Relaxed structures: I41/amd MoB(001) on Fm-3m MgO(100)

8 cells of MoB(001) on 9 of MgO(100), with [110] along [011]; the film is strained by +0.8% and +0.8% in the plane and −0.4% along its normal. The learned potential PET-MAD placed the film on the substrate, for up to three pairs of terminations. DFT then relaxed up to 6 Å on each side of the interface, with the rest of the substrate held and the rest of the film rigid, and the same atoms of each slab alone.

The interface (48 B, 81 Mg, 48 Mo and 81 O atoms), relaxed in r2SCAN+rVV10:
258
Lattice="8.8772 0 0 0 8.8772 0 0 0 44.8" pbc="T T F"
Mg 2.956 0 7.202
Mg 5.915 0 7.202
Mg 8.875 0 7.202
O 1.477 1.479 7.186
O 4.436 1.479 7.186
O 7.396 1.479 7.186
Mg 2.956 2.959 7.202
Mg 5.915 2.959 7.202
Mg 8.875 2.959 7.202
O 1.477 4.438 7.186
O 4.436 4.438 7.186
O 7.396 4.438 7.186
Mg 2.956 5.918 7.202
Mg 5.915 5.918 7.202
Mg 8.875 5.918 7.202
O 1.477 7.397 7.186
O 4.436 7.397 7.186
O 7.396 7.397 7.186
O 2.956 -0.001 9.309
O 5.915 -0.001 9.309
O 8.874 -0.001 9.309
Mg 1.477 1.479 9.29
Mg 4.436 1.479 9.29
Mg 7.395 1.479 9.29
O 2.956 2.958 9.309
O 5.915 2.958 9.309
O 8.874 2.958 9.309
Mg 1.477 4.439 9.29
Mg 4.436 4.439 9.29
Mg 7.395 4.439 9.29
O 2.956 5.918 9.309
O 5.915 5.918 9.309
O 8.874 5.918 9.309
Mg 1.477 7.397 9.29
Mg 4.436 7.397 9.29
Mg 7.395 7.397 9.29
Mg 2.957 0 11.385
Mg 5.916 0 11.385
Mg 8.875 0 11.385
O 1.478 1.479 11.402
O 4.437 1.479 11.402
O 7.396 1.479 11.402
Mg 2.957 2.959 11.385
Mg 5.916 2.959 11.385
Mg 8.875 2.959 11.385
O 1.478 4.438 11.402
O 4.437 4.438 11.402
O 7.396 4.438 11.402
Mg 2.957 5.918 11.385
Mg 5.916 5.918 11.385
Mg 8.875 5.918 11.385
O 1.478 7.397 11.402
O 4.437 7.397 11.402
O 7.396 7.397 11.402
O 0 0 13.485
O 2.959 0 13.485
O 5.918 0 13.485
Mg 1.48 1.48 13.485
Mg 4.439 1.48 13.485
Mg 7.398 1.48 13.485
O 0 2.959 13.485
O 2.959 2.959 13.485
O 5.918 2.959 13.485
Mg 1.48 4.439 13.485
Mg 4.439 4.439 13.485
Mg 7.398 4.439 13.485
O 0 5.918 13.485
O 2.959 5.918 13.485
O 5.918 5.918 13.485
Mg 1.48 7.398 13.485
Mg 4.439 7.398 13.485
Mg 7.398 7.398 13.485
Mg 0 0 15.577
Mg 2.959 0 15.577
Mg 5.918 0 15.577
O 1.48 1.48 15.577
O 4.439 1.48 15.577
O 7.398 1.48 15.577
Mg 0 2.959 15.577
Mg 2.959 2.959 15.577
Mg 5.918 2.959 15.577
O 1.48 4.439 15.577
O 4.439 4.439 15.577
O 7.398 4.439 15.577
Mg 0 5.918 15.577
Mg 2.959 5.918 15.577
Mg 5.918 5.918 15.577
O 1.48 7.398 15.577
O 4.439 7.398 15.577
O 7.398 7.398 15.577
O 0 0 17.67
O 2.959 0 17.67
O 5.918 0 17.67
Mg 1.48 1.48 17.67
Mg 4.439 1.48 17.67
Mg 7.398 1.48 17.67
O 0 2.959 17.67
O 2.959 2.959 17.67
O 5.918 2.959 17.67
Mg 1.48 4.439 17.67
Mg 4.439 4.439 17.67
Mg 7.398 4.439 17.67
O 0 5.918 17.67
O 2.959 5.918 17.67
O 5.918 5.918 17.67
Mg 1.48 7.398 17.67
Mg 4.439 7.398 17.67
Mg 7.398 7.398 17.67
Mg 0.001 -0.001 19.773
Mg 2.959 0.001 19.769
Mg 5.918 0 19.771
O 1.481 1.479 19.771
O 4.437 1.48 19.771
O 7.398 1.48 19.772
Mg 0 2.959 19.771
Mg 2.959 2.957 19.768
Mg 5.918 2.959 19.772
O 1.481 4.44 19.768
O 4.438 4.44 19.762
O 7.397 4.44 19.77
Mg 2.959 5.918 19.763
Mg 5.919 5.918 19.769
Mg 8.876 5.918 19.769
O 1.481 7.396 19.764
O 4.437 7.396 19.768
O 7.399 7.396 19.771
Mg 4.428 4.447 21.841
Mg 1.489 7.387 21.846
O 5.923 0.004 21.852
Mg 1.483 1.491 21.878
Mg 4.436 1.468 21.878
Mg 7.397 1.48 21.875
O 2.98 2.969 21.875
O 5.899 2.98 21.891
O 8.873 2.953 21.853
Mg 1.476 4.435 21.873
Mg 7.41 4.442 21.877
O 0.009 5.939 21.874
O 2.961 5.917 21.877
O 5.907 5.896 21.876
Mg 4.442 7.402 21.874
Mg 7.386 7.394 21.878
O 0.02 8.859 21.892
O 2.937 8.867 21.876
O 7.396 1.48 23.946
O 1.472 4.431 23.907
O 4.445 7.405 23.91
Mg 5.922 0.003 24.009
O 1.488 1.5 23.973
O 4.432 1.463 23.96
Mg 2.96 2.962 24.002
Mg 5.915 2.962 23.974
Mg 8.874 2.956 24.007
O 7.417 4.446 23.968
Mg 0.003 5.918 24.002
Mg 2.959 5.917 24.012
Mg 5.915 5.917 24
O 7.38 7.389 23.965
Mg 0.003 8.874 23.973
Mg 2.958 8.874 24.001
O 4.404 4.469 24.179
O 1.511 7.362 24.162
B 1.84 4.76 26.544
B 1.841 0.346 26.617
B 4.075 2.531 26.616
B 6.305 4.761 26.614
B 4.077 6.997 26.556
B 8.489 6.996 26.62
B 6.293 0.336 26.651
B 8.498 2.541 26.65
Mo 4.096 4.743 26.767
Mo 1.821 7.017 26.785
Mo 4.083 0.345 26.984
Mo 1.832 2.53 26.971
Mo 8.489 4.753 26.974
Mo 6.304 7.005 26.982
Mo 8.489 0.346 27.072
Mo 6.304 2.531 27.066
Mo 1.856 0.312 28.839
Mo 4.06 2.57 28.839
Mo 1.862 4.78 28.808
Mo 6.268 4.776 28.838
Mo 4.056 6.973 28.813
Mo 8.525 6.98 28.841
Mo 6.282 0.325 28.865
Mo 8.512 2.555 28.863
B 4.065 0.326 29.499
B 8.51 0.326 29.529
B 1.852 2.553 29.499
B 6.283 2.553 29.527
B 4.063 4.773 29.495
B 8.51 4.771 29.498
B 1.853 6.982 29.494
B 6.284 6.984 29.5
B 2.958 1.44 30.542
B 0.749 3.669 30.54
B 2.958 5.877 30.529
B 7.397 5.877 30.542
B 5.168 8.088 30.542
B 7.397 1.44 30.566
B 5.172 3.665 30.551
B 0.745 8.091 30.552
Mo 2.953 3.664 31.25
Mo 0.744 5.872 31.25
Mo 2.963 8.092 31.25
Mo 0.746 1.44 31.252
Mo 5.171 1.44 31.252
Mo 7.397 3.665 31.252
Mo 5.173 5.883 31.25
Mo 7.397 8.091 31.253
Mo 2.958 1.439 33.025
Mo 7.397 1.439 33.025
Mo 0.739 3.659 33.025
Mo 5.177 3.659 33.025
Mo 2.958 5.878 33.025
Mo 7.397 5.878 33.025
Mo 0.739 8.097 33.025
Mo 5.177 8.097 33.025
B 0.739 1.438 33.717
B 5.177 1.438 33.717
B 2.958 3.657 33.717
B 7.397 3.657 33.717
B 0.739 5.876 33.717
B 5.177 5.876 33.717
B 2.958 8.096 33.717
B 7.397 8.096 33.717
B 4.067 0.328 34.792
B 8.506 0.328 34.792
B 1.848 2.547 34.792
B 6.287 2.547 34.792
B 4.067 4.766 34.792
B 8.506 4.766 34.792
B 1.848 6.986 34.792
B 6.287 6.986 34.792
Mo 1.849 0.328 35.415
Mo 6.288 0.328 35.415
Mo 4.069 2.547 35.415
Mo 8.507 2.547 35.415
Mo 1.849 4.767 35.415
Mo 6.288 4.767 35.415
Mo 4.069 6.986 35.415
Mo 8.507 6.986 35.415
Mo 4.069 0.333 37.308
Mo 8.508 0.333 37.308
Mo 1.85 2.552 37.308
Mo 6.288 2.552 37.308
Mo 4.069 4.771 37.308
Mo 8.508 4.771 37.308
Mo 1.85 6.991 37.308
Mo 6.288 6.991 37.308
B 1.85 0.333 37.634
B 6.289 0.333 37.634
B 4.07 2.553 37.634
B 8.508 2.553 37.634
B 1.85 4.772 37.634
B 6.289 4.772 37.634
B 4.07 6.991 37.634
B 8.508 6.991 37.634

The strained slab of I41/amd MoB(001) alone (48 B and 48 Mo atoms), relaxed in r2SCAN+rVV10:
96
Lattice="8.8772 0 0 0 8.8772 0 0 0 24" pbc="T T F"
B 1.849 0.328 6.437
B 6.288 0.328 6.437
B 4.069 2.547 6.437
B 8.507 2.547 6.437
B 1.849 4.767 6.437
B 6.288 4.767 6.437
B 4.069 6.986 6.437
B 8.507 6.986 6.437
Mo 4.069 0.328 6.855
Mo 8.507 0.328 6.855
Mo 1.849 2.547 6.855
Mo 6.288 2.547 6.855
Mo 4.069 4.767 6.855
Mo 8.507 4.767 6.855
Mo 1.849 6.986 6.855
Mo 6.288 6.986 6.855
Mo 1.849 0.328 8.694
Mo 6.288 0.328 8.694
Mo 4.069 2.547 8.694
Mo 8.507 2.547 8.694
Mo 1.849 4.766 8.694
Mo 6.288 4.766 8.694
Mo 4.069 6.986 8.694
Mo 8.507 6.986 8.694
B 4.069 0.328 9.372
B 8.507 0.328 9.372
B 1.849 2.547 9.372
B 6.288 2.547 9.372
B 4.069 4.767 9.372
B 8.507 4.767 9.372
B 1.849 6.986 9.372
B 6.288 6.986 9.372
B 2.959 1.438 10.407
B 7.398 1.438 10.407
B 0.74 3.657 10.407
B 5.178 3.657 10.407
B 2.959 5.876 10.407
B 7.398 5.876 10.407
B 0.74 8.095 10.407
B 5.178 8.095 10.407
Mo 0.74 1.437 11.109
Mo 5.178 1.437 11.109
Mo 2.959 3.657 11.109
Mo 7.398 3.657 11.109
Mo 0.74 5.876 11.109
Mo 5.178 5.876 11.109
Mo 2.959 8.095 11.109
Mo 7.398 8.095 11.109
Mo 2.959 1.438 12.887
Mo 7.398 1.438 12.887
Mo 0.74 3.657 12.887
Mo 5.178 3.657 12.887
Mo 2.959 5.876 12.887
Mo 7.398 5.876 12.887
Mo 0.74 8.096 12.887
Mo 5.178 8.096 12.887
B 0.74 1.436 13.579
B 5.178 1.436 13.579
B 2.959 3.655 13.579
B 7.397 3.655 13.579
B 0.74 5.875 13.579
B 5.178 5.875 13.579
B 2.959 8.094 13.579
B 7.397 8.094 13.579
B 4.068 0.326 14.654
B 8.507 0.326 14.654
B 1.849 2.546 14.654
B 6.288 2.546 14.654
B 4.068 4.765 14.654
B 8.507 4.765 14.654
B 1.849 6.984 14.654
B 6.288 6.984 14.654
Mo 1.85 0.326 15.276
Mo 6.289 0.326 15.276
Mo 4.069 2.546 15.276
Mo 8.508 2.546 15.276
Mo 1.85 4.765 15.276
Mo 6.289 4.765 15.276
Mo 4.069 6.984 15.276
Mo 8.508 6.984 15.276
Mo 4.07 0.331 17.17
Mo 8.509 0.331 17.17
Mo 1.851 2.55 17.17
Mo 6.289 2.55 17.17
Mo 4.07 4.77 17.17
Mo 8.509 4.77 17.17
Mo 1.851 6.989 17.17
Mo 6.289 6.989 17.17
B 1.851 0.332 17.496
B 6.29 0.332 17.496
B 4.071 2.551 17.496
B 8.509 2.551 17.496
B 1.851 4.77 17.496
B 6.29 4.77 17.496
B 4.071 6.989 17.496
B 8.509 6.989 17.496
